Relaxed structures: amorphous Si59Al24Ba17 oxide

A learned potential made each cell by melting and quenching, and DFT then relaxed it at 0 K.

A cell of the glass, with its volume free (Al8Ba6O62Si22), relaxed in r2SCAN+rVV10:
98
Lattice="11.2603 0 0 0 11.2603 0 0 0 11.2603" pbc="T T T"
Si 1.278 0.629 0.062
O 7.826 1.778 0.353
O 5.581 0.254 0.497
Al 10.693 10.087 0.473
O 1.525 6.52 0.575
O 5.538 2.788 1.098
O 7.94 4.378 1.071
Si 6.452 1.399 1.187
Ba 0.454 4.254 1.293
O 0.536 0.053 1.4
O 10.821 8.846 1.68
Ba 6.121 7.274 2.253
O 9.612 2.864 2.497
Si 8.567 4.049 2.548
O 4.485 9.333 2.477
Ba 2.063 8.16 2.565
O 6.904 1.123 2.698
O 8.354 8.246 2.749
O 9.475 5.374 2.915
O 3.741 6.112 2.881
Si 9.849 8.672 2.982
O 7.297 4.059 3.574
Ba 10.927 1.115 3.685
O 1.765 4.185 3.658
O 10.633 7.468 3.877
O 10.101 9.968 3.944
Si 4.473 10.085 3.866
O 3.39 0.06 4.023
Si 2.892 5.394 4.005
Si 6.841 0.74 4.26
Si 9.719 6.209 4.269
O 5.856 10.74 4.429
O 1.925 6.553 4.718
O 8.247 0.369 4.902
O 3.937 8.968 4.977
O 6.424 2.084 5.123
Si 7.137 3.577 5.122
O 3.668 4.504 5.149
O 8.36 6.412 5.08
O 6.262 7.837 5.129
Al 1.815 3.512 5.351
O 10.62 5.318 5.353
Al 9.222 10.309 5.444
Si 2.927 0.5 5.531
O 0.058 2.857 5.573
O 2.652 2.05 5.676
O 8.689 3.392 5.669
O 1.488 10.967 5.662
Si 7.657 7.587 5.96
Si 4.898 8.137 5.998
Si 10.188 3.855 6.148
O 6.279 4.498 6.081
Al 0.939 6.118 6.091
O 8.576 8.869 6.053
O 10.306 0.019 6.438
Al 4.674 5.071 6.475
O 4.308 6.772 6.533
O 3.982 0.07 6.677
O 1.573 4.64 6.699
Si 0.521 11.066 6.967
O 0.152 7.174 7.18
O 5.325 9.144 7.206
O 7.265 7.017 7.405
O 10.134 4.107 7.719
O 0.619 9.659 7.838
Si 4.399 10.282 7.874
Ba 7.251 1.459 8.007
O 1.291 0.673 8.113
O 4.334 4.578 8.142
Si 11.207 8.241 8.33
O 3.121 9.634 8.578
O 8.2 10.709 8.636
Ba 1.981 3.159 8.742
O 9.721 8.526 8.789
Si 7.248 6.918 9.025
O 5.187 11.163 8.97
Al 1.743 10.476 9.163
Al 9.856 4.881 9.264
Si 4.343 5.603 9.404
O 8.438 5.895 9.424
O 5.697 6.494 9.435
O 2.839 6.242 9.498
Si 8.592 9.483 9.557
O 0.867 7.959 9.657
O 0.255 5.372 9.819
O 7.405 8.353 9.773
O 4.357 2.205 10.064
O 6.705 3.51 10.122
O 9.427 3.51 10.309
Si 1.388 6.518 10.254
O 0.441 10.735 10.364
Al 4.467 0.485 10.453
O 2.733 0.043 10.689
Si 5.215 3.319 10.848
O 4.414 4.715 10.801
O 9.162 9.933 11.006
O 1.21 2.193 11.143
Si 8.047 3.317 11.085

A cell of the glass, with its volume free (Al10Ba6O63Si21), relaxed in r2SCAN+rVV10:
100
Lattice="11.3149 0 0 0 11.3149 0 0 0 11.3149" pbc="T T T"
Si 11.261 1.671 0.038
O 3.091 3.943 0.251
Al 1.706 4.968 0.35
Si 1.781 8.076 0.304
Si 4.559 3.385 0.435
Al 6.156 0.835 0.477
O 4.68 1.778 0.622
O 8.876 7.074 0.635
O 4.954 7.641 0.557
Al 10.925 10.133 0.629
O 10.038 2.49 0.652
O 1.318 6.607 0.714
O 7.504 1.845 0.842
Si 8.288 8.56 0.774
O 1.175 1.738 1.122
O 9.377 9.655 1.097
O 8.402 4.443 1.189
Si 8.626 2.863 1.359
O 5.827 10.778 1.483
O 5.317 4.226 1.627
O 2.587 8.627 1.634
O 1.056 4.307 1.854
Al 4.097 7.745 2.052
O 7.298 8.602 2.085
O 0.361 10.577 2.137
Si 1.323 2.817 2.374
Ba 3.074 11.179 2.353
O 3.579 6.101 2.452
Si 6.229 9.698 2.6
Si 4.846 5.161 2.89
O 8.808 2.805 2.99
O 2.718 2.44 3.106
O 4.882 8.943 3.073
O 5.941 6.307 3.352
O 0.17 2.518 3.464
Si 11.059 10.735 3.609
O 9.732 0.377 3.662
Ba 8.58 5.766 3.675
Ba 1.346 6.516 3.835
O 6.8 10.525 3.9
O 4.999 1.247 3.981
Si 9.037 1.73 4.178
O 4.547 4.214 4.154
O 10.548 9.301 4.24
Al 3.942 2.621 4.362
O 1.005 11.219 4.505
O 10.813 4.856 4.6
Si 6.28 0.571 4.656
O 7.548 1.568 4.778
Si 11.167 3.331 4.846
Al 5.601 7.057 4.972
O 3.862 7.228 5.019
O 9.902 2.408 5.403
O 1.148 3.153 5.785
O 6.664 5.838 5.765
Si 10.06 9.15 5.824
O 6.218 8.484 5.933
O 2.757 9.525 5.952
O 3.587 2.297 6.074
O 9.754 7.623 6.104
Al 1.433 10.606 6.094
O 6.107 0.079 6.193
O 8.815 10.176 6.166
Si 3.064 7.946 6.276
Al 7.111 9.941 6.336
O 1.673 7.141 6.408
O 11.277 9.819 6.748
Si 2.122 2.294 6.752
O 1.535 0.8 7.045
O 8.634 5.011 7.348
Si 7.149 5.692 7.291
O 4.081 7.847 7.524
Al 5.743 8.216 7.74
Ba 10.244 0.684 8.067
Ba 5.954 1.991 8.112
O 10.881 3.85 8.071
O 6.149 4.651 8.147
Ba 11.208 6.872 8.082
O 6.98 7.052 8.109
O 6.84 9.757 8.135
O 2.128 3.127 8.165
Si 9.27 4.032 8.524
O 8.538 2.605 8.558
Si 0.862 3.598 9.072
O 5.244 8.768 9.572
Si 5.731 5.111 9.69
O 4.487 6.153 9.677
Si 6.526 9.818 9.754
O 0.422 2.295 9.932
O 9.391 4.946 9.851
O 1.103 4.871 9.99
O 6.245 0.044 10.162
O 5.321 3.64 10.291
O 2.816 8.039 10.344
Si 4.373 7.606 10.395
O 6.865 5.754 10.556
O 7.577 9.072 10.693
O 10.85 0.197 10.879
O 0.563 8.973 11.114
Al 8.438 5.569 11.179

A cell of the glass, with its volume free (Al8Ba7O63Si22), relaxed in r2SCAN+rVV10:
100
Lattice="11.5097 0 0 0 11.5097 0 0 0 11.5097" pbc="T T T"
Al 7.825 1.791 0.206
O 10.616 3.833 0.216
O 10.449 10.442 0.184
O 3.229 2.59 0.277
Si 8.828 10.314 0.375
O 6.18 2.195 0.611
O 1.499 10.191 0.675
O 8.237 0.242 0.784
O 2.436 7.678 0.751
O 5.258 4.512 0.933
Si 2.864 9.272 0.889
Al 0.795 7.109 1.153
O 8.289 3.272 1.288
O 8.332 9.11 1.275
Si 0.006 9.998 1.32
O 1.253 1.457 1.461
Si 9.887 3.555 1.629
Si 2.722 2.141 1.734
O 11.37 8.46 1.735
Al 6.519 3.61 1.84
O 10.368 2.13 2.235
O 3.714 1.037 2.329
O 5.645 8.159 2.326
O 1.036 5.95 2.433
O 3.35 9.485 2.429
O 11.283 11.075 2.55
Si 0.116 1.15 2.586
O 10.11 4.82 2.624
O 2.529 3.375 2.775
Ba 3.853 5.962 2.783
O 6.667 4.828 3.211
Si 4.8 9.247 3.161
O 5.967 2.499 3.298
Ba 8.17 7.569 3.317
Al 5.025 0.896 3.413
Si 11.4 5.487 3.486
O 5.494 10.693 3.492
O 0.641 1.589 4.059
Al 1.555 3.101 4.201
O 10.842 6.761 4.272
Si 6.102 3.819 4.374
O 0.458 4.372 4.483
O 4.369 8.42 4.52
O 4.751 4.373 5.041
O 4.659 1.143 5.103
O 7.297 3.446 5.411
O 7.018 8.742 5.433
O 2.63 2.962 5.571
O 2.981 6.461 5.594
Si 3.571 7.952 5.853
Al 10.751 7.243 5.95
O 9.038 7.348 5.99
Si 3.486 1.67 6.061
O 2.436 0.418 6.191
O 2.611 9.246 6.153
Al 3.478 4.855 6.358
O 11.359 8.768 6.496
Ba 5.815 10.6 6.494
Si 7.731 7.955 6.624
Ba 11.257 1.064 6.669
Si 7.835 3.571 6.919
O 8.91 4.723 7.114
O 4.615 7.97 7.108
Si 2.534 10.551 7.124
O 11.17 6.116 7.191
O 8.614 2.171 7.33
O 6.894 6.743 7.308
O 4.293 2.179 7.368
O 2.247 4.475 7.629
O 4.585 5.408 7.592
O 11.223 3.556 7.668
Si 10.344 4.94 7.838
O 6.569 3.628 7.915
Si 5.398 6.738 7.934
O 7.948 9.048 7.883
O 1.058 10.575 7.868
Si 0.304 9.06 8.016
O 3.762 10.751 8.1
O 8.896 11.434 8.277
O 6.459 1.108 8.41
O 1.507 1.923 8.429
Si 5.502 2.495 8.375
Si 1.233 3.486 8.376
Si 8.091 1.3 8.625
O 1.316 8.155 8.794
O 10.442 9.392 8.871
Si 8.935 9.888 8.852
O 10.109 5.122 9.452
O 5.3 7.041 9.491
Ba 2.699 6.403 9.625
O 4.857 2.876 9.754
O 0.999 4.168 9.88
O 8.354 1.934 10.057
Ba 2.619 0.353 10.204
O 8.271 9.961 10.326
Si 11.215 4.862 10.621
O 0.223 6.221 11.284
Ba 6.132 8.515 11.28
O 3.913 9.756 11.315
Al 4.841 3.136 11.44

A cell of the glass, with its volume free (Al10Ba6O65Si22), relaxed in r2SCAN+rVV10:
103
Lattice="11.3561 0 0 0 11.3561 0 0 0 11.3561" pbc="T T T"
Al 5.511 1.816 0.005
O 2.294 0.981 0.191
O 0.972 7.539 0.541
O 6.652 2.949 0.591
O 0.321 10.718 0.731
O 3.279 5.726 0.849
Ba 9.079 9.441 0.911
O 3.938 2.958 0.987
Si 4.839 10.222 0.985
O 9.834 6.13 1.212
O 5.256 0.471 1.29
O 10.817 1.818 1.271
O 6.132 9.299 1.472
O 3.526 9.775 1.764
Al 3.918 4.529 1.92
Al 0.243 6.742 1.872
Si 11.277 0.373 2.005
Si 6.713 3.538 2.075
O 8.151 4.207 2.359
O 7.445 7.208 2.353
O 5.578 4.622 2.46
Al 8.627 5.888 2.516
O 0.582 5.162 2.57
Si 6.097 8.054 2.597
O 4.631 7.413 2.661
O 1.288 0.658 2.79
O 10.661 8.046 2.824
Al 3.219 8.436 2.837
O 9.992 11.209 2.799
Al 5.158 1.136 3.04
O 6.485 2.299 3.166
O 1.728 7.617 3.203
O 3.646 1.876 3.437
O 3.081 4.648 3.455
Si 1.499 4.521 3.72
Si 2.123 1.545 3.865
O 1.189 2.908 3.947
Si 0.446 8.303 3.945
Ba 9.507 2.6 4.038
O 9.364 5.831 4.07
O 6.21 8.832 4.057
O 5.434 11.249 4.204
O 3.43 9.44 4.391
O 0.669 9.808 4.405
Si 5.032 9.792 4.706
Ba 8.99 9.574 4.901
O 2.185 0.705 5.23
O 1.092 5.138 5.166
Ba 5.401 4.001 5.316
O 11.314 7.552 5.302
Al 2.021 10.353 5.377
Si 8.822 5.833 5.601
O 8.807 0.746 5.754
O 7.939 4.478 5.797
Si 0.273 6.17 6.083
O 8.276 7.274 6.062
O 5.033 9.483 6.272
O 10.201 5.546 6.568
Si 7.867 0.685 7.03
O 1.723 9.931 7.003
O 7.217 10.499 7.146
O 6.669 1.755 7.163
O 1.273 6.592 7.276
O 3.601 5.406 7.59
Si 5.644 10.192 7.567
O 4.776 0.077 8.03
O 4.99 3.304 8.028
O 6.255 5.598 8.042
Si 2.106 5.576 8.201
Ba 8.203 3.813 8.438
O 1.204 4.261 8.377
O 8.685 0.867 8.467
Al 5.324 1.655 8.526
Si 4.915 4.861 8.452
Si 1.757 9.46 8.516
Ba 7.922 7.704 8.593
O 5.705 9.012 8.708
O 3.2 8.754 8.781
O 0.556 8.509 8.969
O 2.268 6.309 9.715
O 1.804 10.629 9.654
Si 4.454 8.861 9.752
Si 7.99 0.391 9.888
O 6.533 1.223 9.921
Al 0.478 4.066 9.95
O 4.498 4.978 10.022
O 4.203 1.953 10.126
O 7.909 10.193 10.123
O 0.001 1 10.156
O 10.294 3.273 10.329
O 8.349 5.598 10.259
O 11.128 5.67 10.277
Al 0.426 7.418 10.286
O 9.905 7.725 10.509
O 4.502 7.514 10.642
Si 3.605 6.141 10.724
O 4.619 10.128 10.75
Si 1.152 0.083 10.841
O 1.814 3.444 10.832
Si 9.657 6.157 10.922
O 8.872 1.092 11.078
Si 10.309 1.848 11.067
Si 2.964 2.407 11.15

A cell of the glass, with its volume free (Al8Ba6O62Si22), relaxed in r2SCAN+rVV10:
98
Lattice="11.3984 0 0 0 11.3984 0 0 0 11.3984" pbc="T T T"
Si 8.592 11.171 0.054
O 10.175 10.898 0.365
Al 10.598 4.516 0.667
Si 10.957 9.566 0.851
Si 4.207 10.881 0.862
Si 2.151 1.706 0.997
O 5.102 7.267 1.125
O 9.903 8.346 1.112
O 0.597 1.394 1.315
O 7.708 10.96 1.339
O 3.009 0.456 1.459
O 10.069 3.142 1.679
Ba 1.887 6.218 1.822
O 2.624 3.035 1.887
O 10.728 5.706 1.892
O 5.167 10.331 2.004
O 0.39 9.916 2.21
Si 10.97 2.021 2.399
Al 9.933 7.144 2.421
Al 6.563 11.189 2.61
Si 4.864 7.258 2.689
O 3.416 7.951 3.044
O 5.778 1.373 3.059
O 4.682 5.669 3.05
O 10.007 0.998 3.195
O 8.477 6.902 3.319
Ba 7.867 3.986 3.399
Si 2.263 3.032 3.483
O 11.222 7.684 3.494
O 0.67 2.58 3.577
O 6.031 7.868 3.632
Si 0.109 9.236 3.667
O 7.725 11.036 3.947
O 2.59 4.445 4.119
O 3.189 1.854 4.162
Si 9.244 11.345 4.243
Si 4.885 1.842 4.32
O 10.275 10.075 4.341
Si 7.286 7.13 4.397
Al 4.308 4.848 4.535
Al 3.06 8.882 4.476
O 3.961 10.358 4.542
O 5.282 3.384 4.597
O 1.404 9.483 4.579
O 6.913 5.685 4.976
Ba 1.039 0.507 5.4
O 8.733 3.213 5.552
O 7.602 8.178 5.63
O 9.484 0.628 5.708
O 5.126 0.981 5.682
O 3.338 7.906 5.865
Si 4.532 10.88 5.93
O 4.319 5.431 6.156
Si 9.306 2.066 6.489
O 5.689 9.937 6.512
Si 4.079 6.88 6.819
Si 6.593 8.63 6.813
O 3.164 11.01 6.868
O 10.912 2.281 6.958
Ba 6.729 4.322 7.24
O 5.575 7.431 7.236
O 8.39 1.946 7.808
O 1.157 0.682 8.147
O 7.549 9.028 8.074
O 3.207 6.611 8.167
Si 0.194 2.016 8.429
Si 2.5 11.108 8.37
O 1.17 3.267 8.799
O 8.161 6.1 8.869
O 2.062 9.68 8.92
O 3.582 0.465 9.241
O 6.033 10.89 9.166
O 5.571 2.184 9.273
Al 8.717 2.151 9.514
Ba 9.877 7.868 9.502
Si 6.979 9.637 9.492
O 10.476 1.932 9.554
Si 5.116 0.725 9.694
Si 3.432 6.192 9.703
O 7.884 3.664 9.908
O 4.993 6.023 10.043
O 2.967 4.654 10.066
Si 8.251 5.215 10.198
O 8.374 10.059 10.23
Si 1.744 3.621 10.267
O 6.346 8.48 10.351
Al 2.234 8.963 10.514
O 2.558 7.213 10.605
O 8.208 1.19 10.831
O 9.767 5.296 10.761
O 2.384 2.24 10.887
Al 6.006 6.989 11.101
O 0.581 9.021 11.122
O 5.055 0.593 11.337
Ba 5.446 3.495 11.3
O 0.779 4.251 11.379
O 7.242 5.738 11.393
O 3.466 9.77 11.389

A cell of the glass, with its volume free (Al10Ba6O65Si22), relaxed in r2SCAN+rVV10:
103
Lattice="11.3295 0 0 0 11.3295 0 0 0 11.3295" pbc="T T T"
O 1.509 10.798 0.085
O 10.158 2.723 0.153
O 3.146 1.883 0.431
O 4.896 8.038 0.469
Si 10.718 6.35 0.558
O 9.335 5.588 0.719
Al 4.23 4.508 0.926
O 10.117 0.393 1.168
O 5.873 4.137 1.212
O 8.929 9.131 1.239
O 5.231 0.094 1.294
O 2.19 8.34 1.268
Si 10.732 1.849 1.365
Ba 7.424 2.273 1.362
Si 1.629 9.859 1.384
Ba 7.167 6.533 1.482
O 0.994 2.003 1.77
Al 3.753 7.775 1.777
Si 2.602 2.279 1.888
O 4.022 6.033 1.873
O 11.297 6.681 2.063
Al 9.924 10.296 2.133
O 3.083 3.816 2.281
O 0.305 9.823 2.347
O 2.864 10.479 2.322
Si 4.207 0.008 2.614
O 9.968 2.379 2.756
O 3.546 1.469 2.974
O 0.37 4.25 3.226
Al 3.401 5.297 3.35
Si 0.401 5.87 3.369
O 4.263 8.198 3.363
O 8.923 10.708 3.525
O 1.957 6.177 3.748
O 5.067 10.772 3.832
Si 10.905 3.028 3.915
O 7.171 8.692 3.851
Al 5.476 9.073 4.211
Ba 1.839 8.802 4.443
O 0.656 1.948 4.488
O 10.795 6.325 4.59
Si 8.221 9.7 4.568
O 4.512 5.35 4.712
O 9.909 3.587 5.061
O 9.45 8.994 5.407
O 11.004 11.112 5.524
Si 0.93 0.829 5.645
O 2.324 0.072 5.741
O 7.327 10.572 5.711
Al 10.197 5.205 5.755
O 5.369 8.812 5.95
Si 4.113 5.578 6.259
Si 10.571 9.717 6.348
Ba 8.757 1.547 6.504
O 2.944 6.735 6.578
O 3.151 4.284 6.666
O 8.806 5.647 6.667
O 0.556 8.907 6.703
Ba 4.202 1.799 6.785
O 0.246 4.87 6.84
Si 6.189 9.94 6.794
O 0.71 1.749 7.005
Al 1.87 5.414 7.115
O 5.301 5.688 7.372
O 5.071 10.898 7.405
O 9.747 10.36 7.6
O 6.719 1.865 7.873
O 7.167 9.394 8.013
Ba 2.899 9.523 7.988
Si 8.868 5.325 8.237
O 9.427 3.732 8.355
Si 0.925 1.58 8.602
Al 11.215 4.548 8.613
Si 5.858 5.22 8.833
O 1.578 5.28 8.853
O 7.43 5.52 8.905
O 0.34 0.102 9.025
O 10.156 5.927 9.001
Si 10.091 11.018 9.036
O 9.328 1.088 9.08
O 2.455 1.371 9.064
O 5.467 3.683 9.109
O 0.198 2.875 9.266
O 5.228 8.415 9.281
Si 6.506 2.419 9.354
Si 6.735 9.082 9.527
Al 9.508 2.658 9.85
O 5.312 6.027 10.14
O 2.938 7.154 10.069
O 7.784 2.895 10.225
O 9.693 10.018 10.184
O 7.849 8.163 10.323
O 3.948 10.828 10.344
Si 2.104 5.71 10.352
Si 4.532 7.424 10.365
O 5.746 1.457 10.453
O 6.555 10.345 10.526
Al 2.63 0.609 10.686
O 3.139 4.66 10.925
Si 9.251 8.74 11.043
Si 5.335 11.308 10.975
O 10.514 7.75 11.06
O 0.722 5.692 11.172
